Relaxed structures from a DFT study of Ni on Si's site at the 90° Shockley partial in Si (Fd-3m)

They can include metastable forms and reference structures, such as a clean host or a free molecule. Learned potentials proposed many of the starting structures, and made any amorphous part.

The defect in the dipole's cell (NiSi575), relaxed in r2SCAN:
576
Lattice="18.8602 -18.9094 0.0129 21.0645 18.9094 -0.0214 0 0 15.3992" pbc="T T T"
Si 19.644 -16.152 0.024
Si 21.831 -15.347 0.022
Si 15.061 -13.018 0.015
Si 21.738 -12.989 0.015
Si 17.282 -12.211 0.015
Si 23.922 -12.156 0.013
Si 10.542 -9.894 0.008
Si 17.256 -9.847 0.012
Si 23.9 -9.813 0.008
Si 19.483 -9.056 0.01
Si 19.518 -6.695 0.01
Si 26.134 -6.685 -0.001
Si 8.26 -5.889 0.009
Si 15.065 -5.908 0.004
Si 21.747 -5.901 0.007
Si 28.347 -5.911 0.021
Si 34.833 -3.651 0.003
Si 28.4 -3.561 0.025
Si 15.167 -3.539 0.003
Si 21.855 -3.542 0.006
Si 3.685 -2.757 0.021
Si 17.44 -2.761 0.004
Si 24.09 -2.747 -0.002
Si 17.736 -0.41 0.012
Si 1.091 0.395 0.035
Si 20.249 2.746 0.005
Si 34.054 2.663 0.023
Si 7.34 2.793 0.002
Si 13.74 2.896 0.017
Si 22.495 3.545 0.004
Si 36.245 3.532 0.015
Si 15.949 3.607 0.006
Si 16.01 5.943 0.009
Si 22.606 5.903 0.001
Si 31.589 6.604 -0.013
Si 18.221 6.709 0.002
Si 24.848 6.684 0.001
Si 24.886 9.049 0
Si 11.641 9.072 -0.01
Si 18.246 9.054 0.005
Si 13.846 9.835 0.024
Si 20.454 9.846 -0.002
Si 27.12 9.833 0.012
Si 20.426 12.201 -0.002
Si 27.101 12.207 0.001
Si 16.031 12.929 -0.005
Si 22.633 12.994 -0.005
Si 22.543 15.352 -0.004
Si 18.129 16.118 -0.001
Si 30.614 -2.815 0.143
Si 3.355 -0.398 0.084
Si 7.633 0.429 0.072
Si 13.828 12.171 0.057
Si 13.348 0.612 0.263
Si 31.203 -0.574 0.665
Si 11.134 0.617 1.255
Si 33.389 -0.616 1.687
Si 11.721 -3.433 1.804
Si 10.575 2.869 1.76
Si 18.418 -12.992 1.939
Si 25.023 -12.955 1.923
Si 13.888 -12.27 1.937
Si 20.626 -12.198 1.937
Si 13.888 -9.877 1.928
Si 20.595 -9.842 1.933
Si 27.186 -9.811 1.906
Si 9.43 -9.06 1.935
Si 16.128 -9.071 1.939
Si 29.404 -9.084 1.925
Si 22.804 -9.039 1.934
Si 29.402 -6.762 1.932
Si 9.435 -6.651 1.926
Si 16.165 -6.694 1.941
Si 22.836 -6.688 1.931
Si 18.412 -5.911 1.937
Si 25.052 -5.902 1.924
Si 11.687 -5.835 1.867
Si 18.519 -3.546 1.939
Si 25.146 -3.55 1.924
Si 33.765 -2.906 1.941
Si 20.771 -2.753 1.929
Si 14.057 -2.707 1.907
Si 21.044 -0.401 1.912
Si 27.623 -0.417 1.875
Si 23.315 0.391 1.861
Si 37.732 0.398 1.934
Si 23.619 2.74 1.907
Si 30.37 2.655 1.909
Si 4.077 2.762 1.937
Si 16.961 2.755 1.936
Si 32.733 3.36 1.914
Si 19.187 3.544 1.933
Si 25.916 3.496 1.897
Si 6.228 3.611 1.907
Si 12.708 3.733 1.921
Si 32.713 5.777 1.911
Si 19.291 5.899 1.928
Si 25.979 5.868 1.91
Si 12.729 6.041 1.93
Si 28.245 6.604 1.932
Si 14.944 6.744 1.934
Si 21.514 6.697 1.926
Si 8.34 6.775 1.862
Si 28.266 9.011 1.921
Si 14.949 9.073 1.946
Si 21.552 9.056 1.926
Si 17.152 9.843 1.931
Si 23.776 9.847 1.924
Si 17.123 12.184 1.935
Si 23.756 12.211 1.924
Si 19.315 12.982 1.927
Si 25.98 13.009 1.926
Si 19.225 15.33 1.926
Si 21.408 16.14 1.921
Si 21.099 18.499 1.937
Si 16.334 -16.154 1.956
Si 18.531 -15.347 1.952
Si 31.592 -5.989 2.015
Si 4.838 -3.534 1.951
Si 27.363 -2.773 1.953
Si 7.062 -2.708 1.957
Si 14.528 -0.376 2.009
Si 4.485 0.415 2.003
Si 16.745 0.399 1.96
Si 31.578 -3.658 2.087
Si 6.797 -0.34 2.108
Si 29.825 0.355 2.299
Si 11.234 -0.344 3.462
Si 34.273 0.335 3.699
Si 9.466 3.687 3.695
Si 26.088 -9.062 3.839
Si 12.774 -9.041 3.846
Si 26.095 -6.734 3.849
Si 12.792 -6.64 3.824
Si 24.08 -2.754 3.845
Si 10.662 -2.654 3.753
Si 24.301 -0.4 3.818
Si 36.581 -0.422 3.798
Si 26.521 0.376 3.768
Si 33.978 2.698 3.831
Si 13.68 2.783 3.827
Si 22.525 3.539 3.838
Si 36.205 3.525 3.842
Si 22.624 5.902 3.842
Si 9.447 6.013 3.764
Si 31.607 6.62 3.847
Si 24.87 6.683 3.836
Si 24.909 9.058 3.84
Si 27.151 9.848 3.843
Si 27.149 12.244 3.84
Si 22.622 12.985 3.846
Si 22.527 15.341 3.845
Si 18.116 16.141 3.845
Si 19.651 -16.147 3.878
Si 21.835 -15.341 3.875
Si 15.059 -13.018 3.86
Si 21.732 -12.99 3.864
Si 17.283 -12.218 3.863
Si 23.924 -12.19 3.858
Si 10.546 -9.884 3.859
Si 17.26 -9.853 3.86
Si 23.889 -9.846 3.855
Si 19.485 -9.062 3.858
Si 19.522 -6.702 3.856
Si 28.309 -6.027 3.854
Si 15.054 -5.876 3.863
Si 21.747 -5.903 3.855
Si 8.325 -5.813 3.861
Si 28.336 -3.718 3.862
Si 34.826 -3.618 3.892
Si 15.129 -3.497 3.869
Si 21.853 -3.548 3.85
Si 8.314 -3.395 3.853
Si 3.661 -2.765 3.866
Si 17.422 -2.745 3.866
Si 3.344 -0.405 3.875
Si 17.722 -0.395 3.921
Si 1.115 0.405 3.856
Si 13.429 0.424 3.9
Si 19.994 0.394 3.871
Si 20.272 2.746 3.85
Si 26.988 2.705 3.856
Si 7.294 2.894 3.859
Si 29.328 3.42 3.921
Si 15.895 3.556 3.856
Si 29.352 5.814 3.893
Si 15.985 5.909 3.858
Si 18.202 6.686 3.851
Si 11.638 6.78 3.852
Si 18.235 9.035 3.851
Si 11.635 9.101 3.858
Si 13.851 9.829 3.876
Si 20.443 9.836 3.851
Si 13.837 12.155 3.908
Si 20.417 12.191 3.851
Si 16.023 12.952 3.867
Si 30.469 -2.851 4.027
Si 7.706 0.604 4.124
Si 29.915 -0.597 4.523
Si 9.91 0.608 5.124
Si 27.7 -0.598 5.522
Si 10.444 2.854 5.627
Si 11.712 -3.44 5.738
Si 33.42 -0.431 5.727
Si 37.706 0.393 5.716
Si 8.353 6.754 5.715
Si 21.11 18.508 5.749
Si 16.293 -16.16 5.796
Si 18.503 -15.359 5.798
Si 18.408 -13 5.793
Si 25.02 -12.94 5.797
Si 13.935 -12.214 5.786
Si 20.618 -12.208 5.791
Si 20.586 -9.852 5.787
Si 13.912 -9.838 5.772
Si 27.192 -9.821 5.76
Si 9.43 -9.058 5.787
Si 16.148 -9.053 5.783
Si 22.794 -9.056 5.78
Si 29.397 -9.055 5.795
Si 9.435 -6.655 5.784
Si 16.181 -6.685 5.779
Si 22.819 -6.71 5.782
Si 29.396 -6.732 5.804
Si 31.6 -5.986 5.846
Si 18.426 -5.907 5.781
Si 25.03 -5.935 5.775
Si 11.682 -5.839 5.763
Si 4.824 -3.553 5.778
Si 25.096 -3.599 5.777
Si 18.535 -3.548 5.779
Si 27.306 -2.882 5.768
Si 20.786 -2.751 5.778
Si 33.709 -2.793 5.791
Si 7.033 -2.712 5.771
Si 14.019 -2.699 5.818
Si 21.068 -0.401 5.788
Si 4.326 0.409 5.825
Si 16.587 0.406 5.844
Si 23.309 0.404 5.769
Si 16.949 2.749 5.78
Si 4.08 2.774 5.787
Si 23.603 2.754 5.773
Si 19.184 3.537 5.77
Si 25.88 3.529 5.768
Si 32.853 3.502 5.795
Si 6.236 3.633 5.803
Si 12.655 3.588 5.754
Si 12.698 5.935 5.762
Si 19.289 5.895 5.772
Si 25.968 5.894 5.77
Si 32.778 5.874 5.776
Si 14.909 6.704 5.783
Si 21.516 6.687 5.766
Si 28.225 6.659 5.793
Si 14.93 9.046 5.799
Si 21.553 9.046 5.769
Si 28.257 9.045 5.778
Si 17.142 9.814 5.776
Si 23.778 9.835 5.765
Si 17.123 12.153 5.775
Si 23.753 12.199 5.765
Si 19.307 12.985 5.772
Si 25.974 12.992 5.763
Si 19.222 15.341 5.771
Si 21.409 16.145 5.77
Si 31.578 -3.662 5.905
Si 6.533 -0.376 5.885
Si 14.265 -0.336 5.946
Si 30.629 2.684 5.885
Si 31.234 0.38 6.182
Si 9.817 -0.375 7.309
Si 26.783 0.343 7.544
Si 10.412 -2.685 7.596
Si 24.459 -0.404 7.64
Si 34.521 0.369 7.615
Si 9.464 3.68 7.587
Si 9.439 6.004 7.642
Si 19.637 -16.151 7.724
Si 21.826 -15.347 7.723
Si 15.063 -13.004 7.72
Si 21.735 -12.99 7.716
Si 17.286 -12.208 7.72
Si 23.92 -12.157 7.714
Si 10.547 -9.874 7.717
Si 17.259 -9.842 7.715
Si 23.898 -9.815 7.709
Si 12.782 -9.062 7.7
Si 19.485 -9.054 7.713
Si 26.105 -9.03 7.686
Si 12.814 -6.675 7.676
Si 19.52 -6.693 7.712
Si 26.129 -6.689 7.701
Si 8.263 -5.891 7.709
Si 15.069 -5.902 7.706
Si 21.749 -5.9 7.709
Si 28.341 -5.917 7.725
Si 28.389 -3.57 7.733
Si 34.815 -3.638 7.686
Si 8.19 -3.516 7.699
Si 15.169 -3.534 7.704
Si 21.858 -3.54 7.708
Si 3.686 -2.758 7.718
Si 17.443 -2.759 7.704
Si 24.094 -2.747 7.701
Si 17.739 -0.408 7.711
Si 36.73 -0.415 7.67
Si 1.09 0.397 7.733
Si 19.979 0.396 7.692
Si 20.252 2.746 7.698
Si 27.021 2.705 7.667
Si 34 2.7 7.734
Si 7.341 2.792 7.702
Si 13.741 2.895 7.715
Si 22.499 3.544 7.692
Si 36.214 3.54 7.717
Si 15.949 3.607 7.703
Si 29.352 5.836 7.713
Si 16.01 5.944 7.706
Si 22.608 5.902 7.695
Si 31.605 6.634 7.703
Si 11.642 6.749 7.683
Si 18.221 6.708 7.699
Si 24.849 6.683 7.692
Si 24.888 9.049 7.694
Si 11.64 9.073 7.692
Si 18.247 9.053 7.702
Si 13.844 9.838 7.727
Si 20.454 9.846 7.694
Si 27.122 9.834 7.7
Si 20.425 12.201 7.694
Si 27.103 12.207 7.694
Si 16.023 12.938 7.689
Si 22.633 12.994 7.692
Si 22.543 15.353 7.693
Si 18.11 16.13 7.692
Si 3.355 -0.398 7.782
Si 7.635 0.428 7.772
Si 29.328 3.446 7.776
Si 13.824 12.174 7.762
Si 30.601 -2.833 7.869
Si 13.348 0.612 7.962
Si 31.135 -0.586 8.38
Si 11.135 0.617 8.955
Si 33.348 -0.617 9.369
Si 11.721 -3.432 9.507
Si 10.577 2.869 9.459
Si 18.415 -12.994 9.644
Si 25.024 -12.954 9.623
Si 13.884 -12.271 9.645
Si 20.624 -12.199 9.64
Si 13.886 -9.877 9.634
Si 20.595 -9.843 9.636
Si 27.187 -9.809 9.608
Si 9.428 -9.057 9.646
Si 16.126 -9.072 9.642
Si 29.403 -9.08 9.629
Si 22.804 -9.039 9.636
Si 29.403 -6.757 9.637
Si 16.164 -6.694 9.642
Si 22.837 -6.688 9.634
Si 9.436 -6.649 9.632
Si 18.412 -5.911 9.638
Si 25.053 -5.9 9.627
Si 11.687 -5.834 9.571
Si 4.838 -3.534 9.647
Si 18.519 -3.547 9.64
Si 25.148 -3.548 9.63
Si 33.758 -2.904 9.629
Si 20.771 -2.752 9.63
Si 14.057 -2.706 9.608
Si 21.048 -0.401 9.612
Si 27.616 -0.41 9.596
Si 23.32 0.391 9.563
Si 37.721 0.396 9.617
Si 23.599 2.743 9.606
Si 4.078 2.762 9.635
Si 16.96 2.755 9.633
Si 19.186 3.544 9.627
Si 25.88 3.505 9.594
Si 6.228 3.612 9.606
Si 12.71 3.732 9.62
Si 32.706 5.784 9.632
Si 19.291 5.899 9.625
Si 25.966 5.878 9.607
Si 12.731 6.041 9.63
Si 14.945 6.743 9.632
Si 21.514 6.697 9.62
Si 28.22 6.652 9.633
Si 8.341 6.776 9.563
Si 28.254 9.042 9.624
Si 14.951 9.071 9.643
Si 21.552 9.056 9.621
Si 17.153 9.844 9.627
Si 23.776 9.847 9.619
Si 17.122 12.185 9.625
Si 23.756 12.211 9.62
Si 19.314 12.983 9.62
Si 25.98 13.009 9.621
Si 19.221 15.333 9.613
Si 21.405 16.141 9.616
Si 21.092 18.499 9.629
Si 16.315 -16.158 9.653
Si 18.518 -15.35 9.652
Si 31.592 -5.987 9.728
Si 27.364 -2.765 9.66
Si 7.062 -2.708 9.656
Si 14.528 -0.376 9.708
Si 4.486 0.415 9.701
Si 16.745 0.4 9.659
Si 32.713 3.369 9.666
Si 31.575 -3.656 9.81
Si 6.798 -0.34 9.807
Si 30.351 2.682 9.831
Si 29.806 0.371 10.048
Si 11.234 -0.343 11.162
Si 34.28 0.302 11.381
Si 9.467 3.687 11.395
Si 26.098 -9.047 11.54
Si 12.789 -6.65 11.527
Si 24.078 -2.751 11.548
Si 10.661 -2.652 11.453
Si 24.303 -0.398 11.525
Si 36.59 -0.433 11.489
Si 1.113 0.404 11.548
Si 26.52 0.391 11.488
Si 20.259 2.746 11.549
Si 13.682 2.783 11.526
Si 22.505 3.542 11.535
Si 22.617 5.905 11.541
Si 9.448 6.013 11.464
Si 18.204 6.686 11.549
Si 24.86 6.69 11.534
Si 18.236 9.036 11.548
Si 24.903 9.064 11.539
Si 20.444 9.835 11.548
Si 27.141 9.867 11.546
Si 20.417 12.19 11.546
Si 27.144 12.256 11.542
Si 22.623 12.984 11.544
Si 22.526 15.339 11.54
Si 18.125 16.133 11.541
Si 19.653 -16.147 11.571
Si 21.837 -15.339 11.571
Si 15.045 -13.039 11.566
Si 21.736 -12.987 11.563
Si 17.273 -12.228 11.567
Si 23.929 -12.184 11.558
Si 10.539 -9.903 11.57
Si 17.253 -9.863 11.562
Si 23.897 -9.838 11.556
Si 12.764 -9.056 11.551
Si 19.48 -9.066 11.56
Si 19.518 -6.705 11.557
Si 26.112 -6.713 11.551
Si 28.33 -5.99 11.559
Si 15.049 -5.882 11.565
Si 21.744 -5.904 11.556
Si 8.323 -5.809 11.563
Si 28.369 -3.668 11.571
Si 34.834 -3.624 11.576
Si 15.126 -3.502 11.57
Si 21.851 -3.549 11.551
Si 8.313 -3.393 11.554
Si 3.661 -2.767 11.563
Si 17.419 -2.748 11.566
Si 3.343 -0.406 11.571
Si 17.72 -0.397 11.62
Si 13.43 0.425 11.6
Si 19.991 0.394 11.569
Si 33.971 2.649 11.554
Si 26.935 2.734 11.558
Si 7.295 2.894 11.557
Si 36.197 3.506 11.556
Si 15.898 3.555 11.555
Si 15.987 5.908 11.557
Si 29.301 5.852 11.589
Si 31.577 6.591 11.568
Si 11.64 6.779 11.551
Si 11.637 9.1 11.558
Si 13.855 9.823 11.576
Si 13.843 12.147 11.608
Si 16.028 12.947 11.56
Si 30.502 -2.771 11.751
Si 7.706 0.604 11.823
Si 29.22 3.49 11.81
Si 29.967 -0.462 12.304
Si 9.909 0.608 12.824
Si 27.725 -0.563 13.243
Si 10.444 2.854 13.327
Si 11.711 -3.441 13.438
Si 33.489 -0.484 13.435
Si 37.715 0.384 13.411
Ni 30.563 2.556 13.439
Si 8.355 6.756 13.413
Si 21.118 18.505 13.445
Si 16.31 -16.168 13.494
Si 18.515 -15.362 13.495
Si 18.41 -13.003 13.492
Si 25.023 -12.939 13.496
Si 13.874 -12.299 13.487
Si 20.62 -12.208 13.489
Si 13.879 -9.896 13.472
Si 20.588 -9.851 13.486
Si 27.195 -9.819 13.459
Si 9.423 -9.058 13.488
Si 16.122 -9.086 13.482
Si 22.797 -9.053 13.479
Si 29.4 -9.052 13.492
Si 9.433 -6.655 13.484
Si 16.165 -6.709 13.478
Si 22.823 -6.705 13.481
Si 29.402 -6.727 13.502
Si 31.606 -5.986 13.54
Si 18.413 -5.921 13.48
Si 25.035 -5.926 13.474
Si 11.679 -5.841 13.463
Si 4.822 -3.552 13.48
Si 18.526 -3.558 13.478
Si 25.105 -3.588 13.476
Si 27.314 -2.852 13.469
Si 20.777 -2.757 13.478
Si 33.742 -2.831 13.498
Si 7.031 -2.711 13.471
Si 14.017 -2.7 13.518
Si 21.058 -0.406 13.488
Si 4.323 0.408 13.523
Si 16.586 0.406 13.544
Si 23.295 0.402 13.469
Si 16.948 2.749 13.483
Si 4.081 2.773 13.484
Si 23.568 2.754 13.474
Si 32.739 3.249 13.539
Si 19.182 3.538 13.473
Si 25.827 3.538 13.469
Si 6.237 3.634 13.501
Si 12.656 3.587 13.453
Si 32.696 5.714 13.482
Si 12.699 5.934 13.461
Si 19.288 5.897 13.474
Si 25.951 5.903 13.471
Si 14.911 6.7 13.483
Si 21.515 6.688 13.469
Si 28.202 6.69 13.496
Si 14.934 9.041 13.498
Si 21.552 9.048 13.471
Si 28.244 9.065 13.482
Si 17.145 9.813 13.475
Si 23.776 9.836 13.468
Si 17.127 12.153 13.473
Si 23.751 12.2 13.467
Si 19.312 12.979 13.471
Si 25.972 12.994 13.468
Si 19.229 15.333 13.468
Si 21.414 16.143 13.468
Si 31.595 -3.659 13.597
Si 6.531 -0.375 13.583
Si 14.264 -0.337 13.646
Si 31.421 0.511 13.929
Si 9.816 -0.374 15.008
Si 26.764 0.352 15.24
Si 29.34 3.394 15.213
Si 10.41 -2.685 15.295
Si 24.448 -0.405 15.338
Si 34.578 0.339 15.327
Si 27.015 2.71 15.327
Si 9.463 3.68 15.286
Si 9.439 6.004 15.34
Si 12.775 -9.076 15.394
Si 26.108 -9.027 15.384
Si 12.811 -6.684 15.372
Si 8.188 -3.514 15.398
Si 36.775 -0.431 15.38
Si 19.974 0.395 15.393
Si 29.345 5.794 15.372
Si 11.643 6.748 15.381
